Relaxed surfaces of Al13Ta2Hf2SiNa (P4/nmm)

Miller indices refer to the conventional cell with roughly a = 3.9 Å, c = 41.5 Å. A slab's termination, or an adsorbate's site, needn't be the most stable one. Unless it was free, the lattice is the bulk crystal's, which may come from another functional.

A (001) slab (26 Al, 4 Hf, 2 Na, 2 Si and 4 Ta atoms), relaxed in PBEsol:
38
Lattice="3.9086 0 0 0 3.9086 0 0 0 54.5" pbc="T T F"
Na 2.931 2.931 7.544
Si 0.977 0.977 8.624
Al 2.931 0.977 10.27
Al 0.977 2.931 10.27
Al 0.977 0.977 12.464
Hf 2.931 2.931 12.456
Al 2.931 0.977 14.532
Al 0.977 2.931 14.532
Hf 2.931 2.931 16.592
Al 0.977 0.977 16.657
Al 2.931 0.977 18.817
Al 0.977 2.931 18.817
Ta 0.977 0.977 20.927
Al 2.931 2.931 20.914
Al 2.931 0.977 23.033
Al 0.977 2.931 23.033
Al 0.977 0.977 25.141
Ta 2.931 2.931 25.142
Al 2.931 0.977 27.25
Al 0.977 2.931 27.25
Ta 0.977 0.977 29.358
Al 2.931 2.931 29.359
Al 2.931 0.977 31.467
Al 0.977 2.931 31.467
Al 0.977 0.977 33.586
Ta 2.931 2.931 33.573
Al 2.931 0.977 35.683
Al 0.977 2.931 35.683
Al 2.931 2.931 37.843
Hf 0.977 0.977 37.908
Al 2.931 0.977 39.968
Al 0.977 2.931 39.968
Hf 0.977 0.977 42.044
Al 2.931 2.931 42.036
Al 2.931 0.977 44.23
Al 0.977 2.931 44.23
Si 2.931 2.931 45.876
Na 0.977 0.977 46.956

A (113) slab (104 Al, 16 Hf, 8 Na, 8 Si and 16 Ta atoms), relaxed in PBEsol:
152
Lattice="5.5276 0 0 2.7638 42.3611 0 0 0 25.4746" pbc="T T F"
Al 5.528 13.309 6.667
Si 5.528 15.557 7.492
Hf 2.764 14.268 7.592
Al 2.764 1.153 7.723
Al 1.381 7.53 7.828
Al 4.146 7.53 7.828
Al 5.528 30.65 7.763
Hf 2.764 30.756 7.926
Ta 5.528 1.17 7.987
Al 4.173 24.307 8.062
Al 6.882 24.307 8.062
Al 4.14 36.988 8.072
Al 6.915 36.988 8.072
Al 1.432 11.82 8.247
Al 4.095 11.82 8.247
Na 2.764 18.914 8.274
Al 5.528 5.189 8.478
Al 4.129 28.389 8.606
Al 6.927 28.389 8.606
Na 5.528 21.458 8.686
Al 2.764 34.604 8.658
Ta 2.764 5.349 8.765
Si 2.764 22.324 8.801
Al 4.075 41.282 8.753
Al 6.981 41.282 8.753
Ta 5.528 34.794 8.954
Al 2.764 9.57 9.113
Hf 5.528 9.574 9.358
Al 1.451 16.094 9.388
Al 4.077 16.094 9.388
Al 5.528 38.998 9.448
Al 1.391 3.011 9.469
Al 4.137 3.011 9.469
Al 2.764 26.15 9.524
Ta 2.764 38.863 9.636
Al 4.154 32.48 9.697
Al 6.901 32.48 9.697
Hf 5.528 26.126 9.78
Hf 5.528 13.708 10.061
Al 2.764 13.625 10.196
Al 1.387 7.143 10.429
Al 4.141 7.143 10.429
Ta 2.764 0.661 10.539
Al 5.528 0.697 10.554
Al 2.764 30.111 10.602
Al 4.154 36.558 10.643
Al 6.901 36.558 10.643
Al 4.122 23.681 10.702
Al 6.933 23.681 10.702
Hf 5.528 30.01 10.653
Si 2.764 17.551 10.968
Al 1.378 11.375 11.077
Al 4.149 11.375 11.077
Na 5.528 18.561 11.23
Al 2.764 4.82 11.333
Ta 5.528 4.84 11.324
Al 4.158 40.725 11.409
Al 6.897 40.725 11.409
Na 2.764 20.65 11.47
Al 4.137 27.775 11.529
Al 6.918 27.775 11.529
Al 5.528 34.224 11.528
Ta 2.764 34.25 11.528
Si 5.528 21.754 11.719
Al 1.383 15.479 12.028
Al 4.145 15.479 12.028
Al 5.528 9.025 12.091
Hf 2.764 9.151 12.127
Al 1.385 2.514 12.194
Al 4.142 2.514 12.194
Al 2.764 38.397 12.293
Ta 5.528 38.41 12.286
Al 4.15 31.918 12.39
Al 6.905 31.918 12.39
Hf 2.764 25.5 12.525
Al 5.528 25.485 12.549
Hf 2.764 13.074 12.95
Al 5.528 13.089 12.925
Al 1.377 6.656 13.084
Al 4.15 6.656 13.084
Al 2.764 0.177 13.181
Ta 5.528 0.165 13.189
Hf 2.764 29.423 13.347
Al 4.142 36.06 13.281
Al 6.913 36.06 13.281
Al 4.145 23.096 13.446
Al 6.91 23.096 13.446
Al 5.528 29.549 13.384
Si 5.528 16.82 13.756
Ta 2.764 4.324 13.947
Al 5.528 4.35 13.947
Al 1.39 10.799 13.946
Al 4.137 10.799 13.946
Na 2.764 17.924 14.005
Al 2.764 33.754 14.142
Al 4.133 40.21 14.066
Al 6.922 40.21 14.066
Na 5.528 20.014 14.245
Ta 5.528 33.734 14.151
Al 4.149 27.199 14.397
Al 6.906 27.199 14.397
Si 2.764 21.023 14.507
Al 1.374 2.017 14.832
Al 4.154 2.017 14.832
Hf 5.528 8.565 14.822
Al 1.406 14.893 14.772
Al 4.122 14.893 14.772
Al 2.764 8.463 14.872
Ta 2.764 37.914 14.936
Al 5.528 37.878 14.921
Al 4.141 31.432 15.046
Al 6.914 31.432 15.046
Al 2.764 24.949 15.279
Hf 5.528 24.867 15.414
Hf 5.528 12.448 15.694
Al 1.373 6.095 15.778
Al 4.154 6.095 15.778
Ta 5.528 42.073 15.838
Al 2.764 12.424 15.951
Al 4.137 35.564 16.006
Al 6.918 35.564 16.006
Al 2.764 41.937 16.026
Al 4.077 22.48 16.087
Al 6.978 22.48 16.087
Hf 5.528 29.001 16.116
Al 2.764 29.005 16.362
Ta 5.528 3.78 16.521
Si 2.764 16.251 16.674
Ta 2.764 33.225 16.709
Al 4.217 39.653 16.722
Al 6.838 39.653 16.722
Al 2.764 3.97 16.817
Na 5.528 17.116 16.789
Al 1.399 10.185 16.869
Al 4.129 10.185 16.869
Al 5.528 33.386 16.996
Na 2.764 19.661 17.201
Al 4.095 26.754 17.228
Al 6.96 26.754 17.228
Al 1.388 1.586 17.402
Al 4.14 1.586 17.402
Al 1.355 14.267 17.413
Al 4.173 14.267 17.413
Hf 2.764 7.818 17.548
Ta 5.528 37.405 17.488
Al 4.146 31.044 17.647
Al 6.909 31.044 17.647
Al 5.528 7.924 17.712
Al 2.764 37.422 17.752
Hf 2.764 24.306 17.883
Si 5.528 23.018 17.983
Al 5.528 25.266 18.808

A (101) slab (78 Al, 12 Hf, 6 Na, 6 Si and 12 Ta atoms), relaxed in PBEsol:
114
Lattice="3.9086 0 0 0 41.7252 0 0 0 27.9101" pbc="T T F"
Al 2.931 24.592 7.483
Hf 0.977 26.668 7.694
Al 2.931 28.718 7.769
Hf 0.977 30.75 8.126
Al 2.931 32.886 8.39
Al 0.977 34.933 8.654
Na 2.931 19.546 8.922
Al 2.931 37.084 8.866
Si 2.931 22.636 9.103
Ta 0.977 39.093 9.165
Al 2.931 41.131 9.198
Al 0.977 1.585 9.379
Al 0.977 24.295 9.362
Al 2.931 3.771 9.567
Al 2.931 26.421 9.64
Al 2.931 7.823 9.813
Al 0.977 28.478 9.811
Ta 0.977 5.794 9.857
Al 0.977 9.951 9.883
Al 2.931 12.136 9.976
Al 2.931 30.552 10.061
Al 0.977 14.099 10.206
Al 0.977 32.666 10.305
Al 2.931 16.312 10.543
Si 0.977 17.863 10.477
Ta 2.931 34.747 10.578
Al 0.977 36.832 10.743
Na 0.977 21.358 11.048
Al 2.931 38.943 10.974
Al 0.977 41.059 11.085
Ta 2.931 1.432 11.279
Al 0.977 3.54 11.431
Al 2.931 24.002 11.361
Al 2.931 5.668 11.661
Hf 0.977 26.228 11.662
Al 0.977 7.774 11.759
Al 2.931 28.243 11.843
Hf 2.931 9.997 11.897
Hf 0.977 30.228 12.044
Al 0.977 11.999 12.05
Hf 2.931 14.038 12.254
Al 2.931 32.456 12.261
Al 0.977 16.254 12.498
Al 0.977 34.545 12.45
Na 2.931 18.996 12.743
Al 2.931 36.667 12.663
Ta 0.977 38.778 12.867
Al 2.931 40.887 13.009
Al 0.977 1.282 13.151
Si 2.931 22.194 13.229
Al 2.931 3.396 13.355
Al 0.977 23.841 13.404
Ta 0.977 5.509 13.556
Al 2.931 7.617 13.712
Al 2.931 26.007 13.659
Al 0.977 9.741 13.866
Al 0.977 28.057 13.862
Al 2.931 11.838 14.048
Al 2.931 30.153 14.044
Al 0.977 32.277 14.199
Al 0.977 13.888 14.251
Ta 2.931 34.385 14.354
Al 2.931 16.053 14.506
Al 0.977 36.499 14.555
Si 0.977 17.701 14.681
Al 2.931 38.612 14.759
Al 0.977 40.733 14.901
Ta 2.931 1.117 15.043
Al 0.977 3.228 15.247
Na 0.977 20.898 15.167
Al 2.931 23.641 15.412
Al 2.931 5.35 15.46
Al 0.977 7.439 15.649
Hf 0.977 25.857 15.656
Hf 2.931 9.667 15.866
Al 2.931 27.895 15.86
Hf 0.977 29.898 16.013
Al 0.977 11.651 16.067
Hf 2.931 13.666 16.248
Al 2.931 32.12 16.151
Al 0.977 34.226 16.249
Al 0.977 15.893 16.549
Al 2.931 36.354 16.479
Ta 0.977 38.462 16.631
Al 2.931 40.56 16.825
Al 0.977 0.951 16.936
Na 2.931 18.537 16.862
Al 2.931 3.062 17.167
Ta 0.977 5.147 17.332
Si 2.931 22.032 17.433
Al 0.977 23.583 17.367
Al 2.931 7.229 17.605
Al 2.931 25.796 17.704
Al 0.977 9.343 17.849
Al 0.977 27.758 17.934
Al 2.931 29.943 18.027
Al 2.931 11.416 18.099
Al 0.977 32.072 18.097
Ta 2.931 34.101 18.053
Al 0.977 13.473 18.27
Al 0.977 36.123 18.343
Al 2.931 15.599 18.548
Al 2.931 38.309 18.532
Ta 2.931 0.802 18.745
Al 0.977 40.489 18.712
Si 0.977 17.258 18.808
Al 0.977 2.81 19.044
Na 0.977 20.349 18.988
Al 2.931 4.962 19.256
Al 0.977 7.008 19.52
Hf 2.931 9.145 19.784
Al 0.977 11.177 20.141
Hf 2.931 13.227 20.216
Al 0.977 15.303 20.427

A (100) slab (78 Al, 12 Hf, 6 Na, 6 Si and 12 Ta atoms), relaxed in PBEsol:
114
Lattice="3.9086 0 0 0 41.5417 0 0 0 24.7715" pbc="T T F"
Na 2.931 21.621 7.173
Al 0.977 28.916 7.214
Al 0.977 12.65 7.33
Si 2.931 18.39 7.315
Al 0.977 24.763 7.3
Hf 2.931 26.861 7.328
Al 2.931 10.494 7.446
Al 2.931 14.656 7.389
Hf 2.931 30.986 7.397
Al 0.977 16.852 7.514
Al 0.977 33.15 7.476
Al 2.931 2.12 7.63
Al 0.977 4.322 7.644
Al 0.977 8.377 7.559
Al 2.931 35.23 7.568
Al 0.977 37.409 7.609
Al 0.977 41.477 7.622
Ta 2.931 6.361 7.765
Ta 2.931 39.441 7.751
Si 0.977 22.953 9.133
Al 2.931 24.646 9.211
Na 0.977 19.669 9.322
Al 0.977 26.798 9.284
Al 2.931 28.861 9.269
Al 0.977 30.959 9.337
Al 2.931 12.698 9.419
Hf 0.977 14.72 9.432
Al 2.931 33.097 9.398
Al 2.931 0.015 9.509
Ta 0.977 2.126 9.535
Al 2.931 4.244 9.52
Al 2.931 8.485 9.505
Hf 0.977 10.705 9.457
Al 2.931 16.943 9.453
Ta 0.977 35.204 9.495
Al 2.931 37.305 9.495
Al 0.977 6.383 9.578
Al 0.977 39.434 9.563
Na 2.931 21.806 11.262
Al 0.977 24.535 11.272
Hf 2.931 26.77 11.311
Al 0.977 28.808 11.315
Hf 2.931 30.812 11.336
Al 0.977 0 11.437
Al 2.931 2.13 11.412
Al 0.977 4.257 11.45
Al 2.931 10.625 11.438
Al 0.977 12.728 11.435
Al 2.931 14.795 11.438
Al 0.977 16.947 11.448
Al 0.977 33.058 11.363
Al 2.931 35.159 11.377
Al 0.977 37.297 11.422
Ta 2.931 6.38 11.484
Al 0.977 8.495 11.463
Si 2.931 18.613 11.459
Ta 2.931 39.423 11.461
Al 2.931 0 13.335
Ta 0.977 2.119 13.31
Al 2.931 4.245 13.349
Si 0.977 22.928 13.313
Al 2.931 24.595 13.323
Al 0.977 26.747 13.334
Al 2.931 28.814 13.336
Al 0.977 30.916 13.333
Al 2.931 33.047 13.309
Ta 0.977 35.162 13.288
Al 2.931 37.285 13.322
Al 0.977 6.382 13.395
Al 2.931 8.484 13.408
Hf 0.977 10.729 13.436
Al 0.977 39.411 13.359
Al 2.931 12.734 13.456
Hf 0.977 14.772 13.46
Al 2.931 17.007 13.5
Na 0.977 19.736 13.51
Al 2.931 2.108 15.208
Al 2.931 35.159 15.193
Ta 2.931 39.415 15.237
Al 0.977 4.236 15.277
Ta 2.931 6.338 15.276
Al 0.977 24.599 15.319
Hf 2.931 26.822 15.34
Hf 2.931 30.837 15.314
Al 0.977 33.057 15.267
Al 0.977 37.298 15.252
Al 0.977 41.527 15.263
Al 0.977 8.444 15.374
Al 2.931 10.583 15.434
Na 2.931 21.873 15.449
Al 0.977 28.844 15.353
Al 0.977 12.681 15.502
Al 2.931 14.744 15.488
Al 0.977 16.895 15.56
Si 2.931 18.589 15.639
Ta 0.977 2.101 17.02
Ta 0.977 35.181 17.006
Al 2.931 0.065 17.15
Al 2.931 37.22 17.127
Al 0.977 39.422 17.141
Al 2.931 4.133 17.163
Al 0.977 6.312 17.203
Al 2.931 33.165 17.213
Al 2.931 8.391 17.296
Al 2.931 24.689 17.257
Al 0.977 31.047 17.326
Hf 0.977 10.556 17.375
Hf 0.977 14.681 17.443
Al 0.977 26.886 17.382
Al 2.931 28.892 17.441
Al 2.931 16.779 17.471
Si 0.977 23.152 17.456
Al 2.931 12.625 17.557
Na 0.977 19.921 17.599

A (112) slab (104 Al, 16 Hf, 8 Na, 8 Si and 16 Ta atoms), relaxed in PBEsol:
152
Lattice="5.5276 0 0 0 41.9078 0 0 0 25.6893" pbc="T T F"
Na 0 23.571 6.285
Si 2.764 25.256 7.424
Al 2.764 27.706 7.379
Al 1.384 32.853 7.608
Al 4.144 32.853 7.608
Al 2.764 1.625 7.75
Al 1.383 12.044 7.733
Al 4.144 12.044 7.733
Ta 0 1.639 8.005
Hf 0 26.317 7.961
Al 2.764 30.549 8.265
Al 1.389 37.054 8.275
Al 4.138 37.054 8.275
Al 0 5.725 8.366
Al 1.333 16.226 8.427
Al 4.195 16.226 8.427
Hf 0 30.533 8.505
Ta 2.764 5.731 8.598
Al 2.764 9.824 8.697
Al 1.316 41.333 8.844
Al 4.211 41.333 8.844
Hf 0 9.954 8.997
Al 0 34.79 9.01
Al 2.764 13.98 9.116
Al 1.33 24.004 9.092
Al 4.197 24.004 9.092
Ta 2.764 34.756 9.15
Al 1.388 3.503 9.44
Al 4.14 3.503 9.44
Hf 0 13.996 9.493
Al 1.327 28.288 9.514
Al 4.201 28.288 9.514
Al 2.764 39.07 9.586
Si 2.764 17.861 9.674
Na 0 18.962 9.818
Ta 0 38.942 9.804
Al 1.388 7.621 10.003
Al 4.14 7.621 10.003
Na 2.764 21.027 9.983
Si 0 22.122 10.147
Al 1.373 32.463 10.224
Al 4.155 32.463 10.224
Al 1.398 11.818 10.534
Al 4.13 11.818 10.534
Hf 2.764 26.053 10.505
Al 0 1.241 10.592
Ta 2.764 1.207 10.594
Al 0 26.013 10.671
Al 1.382 36.659 10.857
Al 4.146 36.659 10.857
Al 1.399 16.002 11.106
Al 4.129 16.002 11.106
Ta 0 5.38 11.218
Al 2.764 5.378 11.176
Hf 2.764 30.058 11.206
Al 0 30.188 11.236
Al 1.396 40.85 11.508
Al 4.132 40.85 11.508
Al 0 9.545 11.697
Hf 2.764 9.684 11.735
Al 1.369 23.675 11.804
Al 4.158 23.675 11.804
Ta 0 34.354 11.844
Al 2.764 34.354 11.824
Al 1.382 3.111 12.173
Al 4.146 3.111 12.173
Hf 2.764 13.688 12.214
Al 0 13.69 12.27
Al 1.381 27.86 12.296
Al 4.146 27.86 12.296
Ta 2.764 38.559 12.438
Al 0 38.559 12.459
Si 0 17.501 12.678
Al 1.376 7.279 12.758
Al 4.152 7.279 12.758
Na 2.764 18.65 12.756
Na 0 20.706 12.934
Al 1.388 32.077 12.931
Al 4.14 32.077 12.931
Si 2.764 21.855 13.011
Al 2.764 0.797 13.23
Ta 0 0.797 13.251
Al 1.382 11.496 13.393
Al 4.145 11.496 13.393
Al 2.764 25.666 13.419
Hf 0 25.668 13.476
Al 1.382 36.245 13.517
Al 4.146 36.245 13.517
Ta 2.764 5.002 13.845
Al 0 5.003 13.865
Al 1.395 15.681 13.885
Al 4.133 15.681 13.885
Hf 0 29.672 13.955
Al 2.764 29.811 13.992
Al 1.368 40.414 14.181
Al 4.159 40.414 14.181
Al 2.764 9.168 14.453
Hf 0 9.298 14.483
Al 0 33.978 14.513
Ta 2.764 33.976 14.472
Al 1.365 23.354 14.583
Al 4.163 23.354 14.583
Al 1.382 2.697 14.832
Al 4.146 2.697 14.832
Al 2.764 13.343 15.019
Ta 0 38.149 15.095
Al 2.764 38.115 15.098
Hf 0 13.304 15.184
Al 1.366 27.538 15.155
Al 4.162 27.538 15.155
Al 1.391 6.893 15.465
Al 4.137 6.893 15.465
Si 2.764 17.234 15.542
Na 0 18.329 15.706
Al 1.376 31.735 15.687
Al 4.152 31.735 15.687
Ta 2.764 0.414 15.885
Na 2.764 20.394 15.872
Si 0 21.495 16.015
Al 0 0.286 16.103
Al 1.437 11.068 16.175
Al 4.09 11.068 16.175
Hf 2.764 25.36 16.196
Al 1.376 35.853 16.249
Al 4.152 35.853 16.249
Ta 0 4.6 16.54
Al 1.433 15.352 16.597
Al 4.094 15.352 16.597
Al 0 25.376 16.573
Al 2.764 4.566 16.68
Hf 2.764 29.402 16.692
Al 1.447 39.931 16.845
Al 4.08 39.931 16.845
Al 0 29.532 16.992
Ta 0 33.625 17.091
Hf 2.764 8.823 17.185
Al 1.431 23.131 17.262
Al 4.097 23.131 17.262
Al 2.764 33.631 17.323
Al 1.374 2.302 17.414
Al 4.153 2.302 17.414
Al 0 8.807 17.425
Hf 2.764 13.039 17.728
Ta 2.764 37.717 17.684
Al 0 37.731 17.939
Al 1.381 27.312 17.956
Al 4.147 27.312 17.956
Al 1.38 6.503 18.081
Al 4.148 6.503 18.081
Al 0 11.65 18.31
Si 0 14.1 18.265
Na 2.764 15.785 19.404

A (113) slab (104 Al, 16 Hf, 8 Na, 8 Si and 16 Ta atoms), relaxed in PBEsol with the first 58 atoms held:
152
Lattice="5.5276 0 0 2.7638 42.3611 0 0 0 25.8413" pbc="T T F"
Al 2.764 9.57 10.927
Hf 5.528 9.642 10.942
Al 1.382 3.052 11.035
Al 4.146 3.052 11.035
Ta 2.764 38.941 11.153
Al 5.528 38.942 11.153
Al 4.146 32.471 11.271
Al 6.909 32.471 11.271
Al 2.764 25.97 11.382
Hf 5.528 25.957 11.38
Al 2.764 13.687 11.749
Hf 5.528 13.699 11.751
Al 1.382 7.186 11.86
Al 4.146 7.186 11.86
Ta 2.764 0.715 11.978
Al 5.528 0.715 11.978
Al 4.146 36.604 12.096
Al 6.909 36.604 12.096
Hf 5.528 30.015 12.189
Al 2.764 30.087 12.204
Al 4.146 23.543 12.307
Al 6.909 23.543 12.307
Si 2.764 17.449 12.5
Al 1.382 11.389 12.699
Al 4.146 11.389 12.699
Na 5.528 18.557 12.721
Al 2.764 4.859 12.805
Ta 5.528 4.851 12.804
Al 4.146 40.738 12.921
Al 6.909 40.738 12.921
Ta 2.764 34.265 13.038
Al 5.528 34.256 13.036
Na 2.764 20.559 13.12
Al 4.146 27.726 13.142
Al 6.909 27.726 13.142
Si 5.528 21.666 13.342
Al 1.382 15.572 13.534
Al 4.146 15.572 13.534
Al 5.528 9.029 13.637
Al 1.382 2.511 13.746
Al 4.146 2.511 13.746
Hf 2.764 9.101 13.652
Al 2.764 38.401 13.863
Ta 5.528 38.4 13.863
Al 4.146 31.93 13.981
Al 6.909 31.93 13.981
Hf 2.764 25.416 14.09
Al 5.528 25.429 14.092
Al 5.528 13.146 14.459
Hf 2.764 13.158 14.462
Al 1.382 6.645 14.571
Al 4.146 6.645 14.571
Al 2.764 0.174 14.688
Ta 5.528 0.174 14.688
Al 4.146 36.064 14.806
Al 6.909 36.064 14.806
Hf 2.764 29.474 14.9
Al 5.528 29.546 14.914
Na 4.095 24.657 6.212
Si 6.834 24.849 7.246
Al 4.13 28.86 7.616
Al 6.907 28.884 7.625
Al 5.497 35.299 7.59
Al 3.67 41.575 7.836
Ta 2.724 35.316 7.852
Al 5.527 9.862 7.972
Al 1.435 16.414 8.132
Al 4.099 16.415 8.146
Hf 2.763 10.085 8.235
Al 5.467 26.654 8.349
Al 2.643 39.104 8.286
Al 1.394 3.515 8.495
Al 4.153 3.485 8.48
Al 4.095 33.084 8.626
Al 6.929 33.075 8.615
Ta 5.39 39.443 8.607
Hf 2.711 26.528 8.67
Al 5.531 14.134 8.772
Al 2.781 1.123 9.08
Hf 2.769 14.181 9.087
Al 5.526 30.723 9.129
Al 1.447 7.744 9.182
Al 4.086 7.741 9.185
Ta 5.564 1.257 9.372
Al 4.11 37.107 9.369
Al 6.83 37.093 9.387
Si 5.537 17.986 9.475
Hf 2.761 30.584 9.458
Al 6.925 24.101 9.608
Al 4.168 24.204 9.584
Al 1.362 11.902 9.813
Al 4.171 11.9 9.804
Na 2.781 19.132 9.767
Al 5.533 5.464 9.938
Ta 2.769 5.354 10.107
Na 5.566 21.163 10.125
Al 6.951 41.251 10.072
Al 6.87 28.317 10.345
Al 4.2 41.259 10.336
Al 4.131 28.303 10.357
Al 2.753 34.808 10.418
Ta 5.518 34.785 10.431
Si 2.822 22.225 10.509
Al 1.374 16.085 10.795
Al 4.164 16.078 10.807
Al 4.128 23.037 15.034
Al 6.917 23.03 15.046
Si 5.47 16.89 15.333
Ta 2.773 4.33 15.41
Al 5.539 4.307 15.423
Al 1.422 10.799 15.496
Al 4.16 10.813 15.484
Al 6.855 40.217 15.506
Na 2.725 17.952 15.716
Ta 5.522 33.762 15.735
Al 4.104 40.226 15.769
Al 2.759 33.651 15.904
Al 4.12 27.215 16.038
Al 6.929 27.213 16.028
Na 5.511 19.984 16.075
Al 1.366 15.014 16.233
Al 4.123 14.911 16.257
Hf 5.53 8.532 16.383
Si 2.755 21.13 16.366
Al 1.461 2.022 16.454
Al 4.182 2.009 16.472
Ta 2.727 37.859 16.469
Al 2.765 8.393 16.712
Al 4.205 31.374 16.657
Al 6.844 31.371 16.66
Hf 5.523 24.934 16.754
Al 5.51 37.992 16.761
Al 2.76 24.981 17.069
Al 1.363 6.04 17.227
Al 4.196 6.031 17.215
Hf 5.58 12.587 17.171
Ta 5.665 42.034 17.234
Al 6.897 35.601 17.346
Al 4.138 35.631 17.362
Al 2.824 12.462 17.493
Al 0.121 0.011 17.555
Hf 5.528 29.03 17.607
Al 4.192 22.7 17.696
Al 6.856 22.701 17.709
Al 2.764 29.254 17.869
Ta 5.568 3.8 17.989
Al 7.385 39.902 18.005
Al 1.384 10.231 18.216
Al 4.162 10.255 18.226
Al 2.795 3.816 18.251
Si 1.457 14.267 18.595
Na 4.197 14.458 19.629

A (111) slab (104 Al, 16 Hf, 8 Na, 8 Si and 16 Ta atoms), relaxed in PBEsol with the first 58 atoms held:
152
Lattice="5.5276 0 0 2.7638 41.6335 0 0 0 25.8624" pbc="T T F"
Al 4.146 37.061 10.937
Al 6.909 37.061 10.937
Si 2.764 18.304 11.074
Na 5.528 19.431 11.149
Al 4.146 41.267 11.217
Al 6.909 41.267 11.217
Na 2.764 21.468 11.284
Si 5.528 22.595 11.359
Al 1.382 3.839 11.496
Al 4.146 3.839 11.496
Hf 2.764 26.411 11.613
Al 5.528 26.423 11.614
Al 1.382 8.045 11.776
Al 4.146 8.045 11.776
Hf 2.764 30.539 11.888
Al 5.528 30.612 11.893
Al 1.382 12.322 12.061
Al 4.146 12.322 12.061
Al 2.764 34.855 12.175
Ta 5.528 34.863 12.176
Al 1.382 16.578 12.344
Al 4.146 16.578 12.344
Ta 2.764 39.072 12.456
Al 5.528 39.072 12.456
Ta 2.764 1.645 12.735
Al 5.528 1.645 12.735
Al 4.146 24.138 12.847
Al 6.909 24.138 12.847
Al 2.764 5.862 13.016
Ta 5.528 5.853 13.015
Al 4.146 28.394 13.13
Al 6.909 28.394 13.13
Al 5.528 10.104 13.298
Hf 2.764 10.177 13.303
Al 4.146 32.671 13.415
Al 6.909 32.671 13.415
Hf 2.764 14.306 13.578
Al 5.528 14.293 13.577
Al 4.146 36.877 13.695
Al 6.909 36.877 13.695
Si 5.528 18.121 13.832
Na 2.764 19.248 13.907
Na 5.528 21.285 14.042
Al 4.146 41.083 13.974
Al 6.909 41.083 13.974
Si 2.764 22.412 14.117
Al 1.382 3.656 14.254
Al 4.146 3.656 14.254
Al 2.764 26.24 14.372
Hf 5.528 26.227 14.371
Al 1.382 7.862 14.534
Al 4.146 7.862 14.534
Hf 5.528 30.356 14.646
Al 2.764 30.429 14.65
Al 1.382 12.139 14.819
Al 4.146 12.139 14.819
Ta 2.764 34.68 14.933
Al 5.528 34.671 14.933
Al 5.528 8.786 6.882
Na 2.764 17.857 7.114
Al 5.528 11.278 7.342
Na 5.528 23.515 7.327
Al 2.764 6.09 7.446
Al 4.193 28.805 7.479
Al 6.862 28.805 7.479
Ta 5.528 6.235 7.743
Hf 2.764 10.419 7.77
Si 5.528 14.638 7.946
Si 2.764 24.488 8.025
Hf 2.764 14.692 8.126
Al 4.131 33.041 8.087
Al 6.925 33.041 8.087
Al 4.142 37.227 8.336
Al 6.913 37.227 8.336
Al 2.764 26.89 8.539
Al 4.146 41.456 8.625
Al 6.909 41.456 8.625
Al 1.32 4.044 8.776
Al 4.207 4.044 8.776
Hf 5.528 26.565 8.833
Al 2.764 30.763 8.807
Al 1.423 8.18 9.08
Al 4.105 8.18 9.08
Hf 5.528 30.772 9.111
Al 1.416 12.529 9.172
Al 4.111 12.529 9.172
Al 5.528 35.06 9.324
Al 1.356 16.718 9.545
Al 4.172 16.718 9.545
Ta 2.764 35.048 9.458
Al 2.764 39.27 9.561
Ta 5.528 39.249 9.707
Al 2.764 1.902 9.813
Ta 5.528 1.81 10.02
Al 4.174 24.363 10.138
Al 6.881 24.363 10.138
Ta 2.764 6.019 10.333
Al 4.15 28.586 10.291
Al 6.905 28.586 10.291
Al 5.528 6.018 10.35
Al 2.764 10.295 10.508
Hf 5.528 10.426 10.467
Al 4.152 32.845 10.711
Al 6.903 32.845 10.711
Hf 5.528 14.427 10.784
Al 2.764 14.521 10.818
Al 1.4 16.378 15.105
Al 4.128 16.378 15.105
Al 2.764 38.888 15.143
Ta 5.528 38.892 15.105
Al 2.764 1.429 15.397
Ta 5.528 1.482 15.383
Al 4.159 23.984 15.625
Al 6.896 23.984 15.625
Ta 2.764 5.676 15.725
Al 5.528 5.581 15.929
Hf 5.528 9.973 16.071
Al 4.164 28.26 16.051
Al 6.892 28.26 16.051
Al 4.134 32.522 16.234
Al 6.921 32.522 16.234
Hf 5.528 14.094 16.318
Al 2.764 9.929 16.379
Al 4.149 36.709 16.5
Al 6.906 36.709 16.5
Al 2.764 14.055 16.647
Al 4.142 40.907 16.733
Al 6.913 40.907 16.733
Si 2.764 17.958 16.813
Al 1.449 3.412 16.951
Al 4.079 3.412 16.951
Na 5.528 19.073 16.977
Al 1.394 7.659 17.137
Al 4.134 7.659 17.137
Na 2.764 21.125 17.101
Hf 2.764 26.093 17.063
Si 5.528 22.276 17.19
Al 5.528 26.187 17.376
Hf 2.764 30.266 17.404
Ta 5.528 34.522 17.511
Al 1.381 11.93 17.64
Al 4.147 11.93 17.64
Al 5.528 30.469 17.562
Ta 2.764 38.761 17.736
Al 1.333 16.121 17.763
Al 4.195 16.121 17.763
Al 2.764 34.535 17.758
Ta 2.764 1.281 17.993
Al 5.528 38.739 17.959
Al 5.528 1.321 18.245
Al 4.097 24.011 18.305
Al 6.958 24.011 18.305
